Relaxed crystal structures

Ti8AlB18 (P6/mmm), relaxed in r2SCAN:
{"group": "P6/mmm", "cell": {"a": 9.057, "c": 3.225}, "sites": [["Al", "1a", 0, 0, 0], ["Ti", "2c", "1/3", "2/3", 0], ["Ti", "6j", 0.3334, 0, 0], ["B", "6m", 0.1107, 0.2214, 0.5], ["B", "6m", 0.222, 0.444, 0.5], ["B", "6m", 0.4444, 0.8888, 0.5]]}

ScTi8B18 (P6/mmm), relaxed in r2SCAN:
{"group": "P6/mmm", "cell": {"a": 9.107, "c": 3.256}, "sites": [["Sc", "1a", 0, 0, 0], ["Ti", "2c", "1/3", "2/3", 0], ["Ti", "6j", 0.3351, 0, 0], ["B", "6m", 0.1127, 0.2254, 0.5], ["B", "6m", 0.2226, 0.4452, 0.5], ["B", "6m", 0.4443, 0.8886, 0.5]]}

Ti8VB18 (P6/mmm), relaxed in r2SCAN:
{"group": "P6/mmm", "cell": {"a": 9.062, "c": 3.198}, "sites": [["V", "1a", 0, 0, 0], ["Ti", "2c", "1/3", "2/3", 0], ["Ti", "6j", 0.3321, 0, 0], ["B", "6m", 0.1103, 0.2206, 0.5], ["B", "6m", 0.222, 0.444, 0.5], ["B", "6m", 0.4445, 0.889, 0.5]]}

Ti8VB18 (P6/mmm), relaxed in PBEsol:
{"group": "P6/mmm", "cell": {"a": 9.04, "c": 3.161}, "sites": [["V", "1a", 0, 0, 0], ["Ti", "2c", "1/3", "2/3", 0], ["Ti", "6j", 0.3321, 0, 0], ["B", "6m", 0.1103, 0.2206, 0.5], ["B", "6m", 0.222, 0.444, 0.5], ["B", "6m", 0.4445, 0.889, 0.5]]}

Ti2Co3Si (P63/mmc), relaxed in PBEsol:
{"group": "P6_3/mmc", "cell": {"a": 4.765, "c": 7.275}, "sites": [["Ti", "4f", "1/3", "2/3", 0.0611], ["Si", "2a", 0, 0, 0], ["Co", "6h", 0.8288, 0.6576, 0.25]]}

Ti8CrB18 (P6/mmm), relaxed in r2SCAN:
{"group": "P6/mmm", "cell": {"a": 9.054, "c": 3.204}, "sites": [["Cr", "1a", 0, 0, 0], ["Ti", "2c", "1/3", "2/3", 0], ["Ti", "6j", 0.332, 0, 0], ["B", "6m", 0.1099, 0.2198, 0.5], ["B", "6m", 0.2218, 0.4436, 0.5], ["B", "6m", 0.4445, 0.889, 0.5]]}

Ti8VB18 (R-3m), relaxed in r2SCAN:
{"group": "R-3m", "cell": {"a": 9.062, "c": 9.591}, "sites": [["V", "3a", 0, 0, 0], ["Ti", "6c", 0, 0, 0.3325], ["Ti", "18f", 0.3331, 0, 0], ["B", "18h", 0.1108, 0.8892, 0.1659], ["B", "18h", 0.4445, 0.5555, 0.1668], ["B", "18h", 0.7775, 0.2225, 0.1673]]}

Ti8VB18 (P6/mmm), relaxed in r2SCAN:
{"group": "P6/mmm", "cell": {"a": 3.021, "c": 28.773}, "sites": [["V", "1a", 0, 0, 0], ["Ti", "2e", 0, 0, 0.1076], ["Ti", "2e", 0, 0, 0.2199], ["Ti", "2e", 0, 0, 0.3319], ["Ti", "2e", 0, 0, 0.444], ["B", "4h", "1/3", "2/3", 0.0526], ["B", "4h", "1/3", "2/3", 0.164], ["B", "4h", "1/3", "2/3", 0.2759], ["B", "4h", "1/3", "2/3", 0.388], ["B", "2d", "1/3", "2/3", 0.5]]}

Ti8VB18 (P6/mmm), relaxed in r2SCAN:
{"group": "P6/mmm", "cell": {"a": 5.232, "c": 9.588}, "sites": [["V", "1a", 0, 0, 0], ["Ti", "2c", "1/3", "2/3", 0], ["Ti", "2e", 0, 0, 0.3317], ["Ti", "4h", "1/3", "2/3", 0.3319], ["B", "12n", 0.3325, 0, 0.1645], ["B", "6k", 0.3333, 0, 0.5]]}
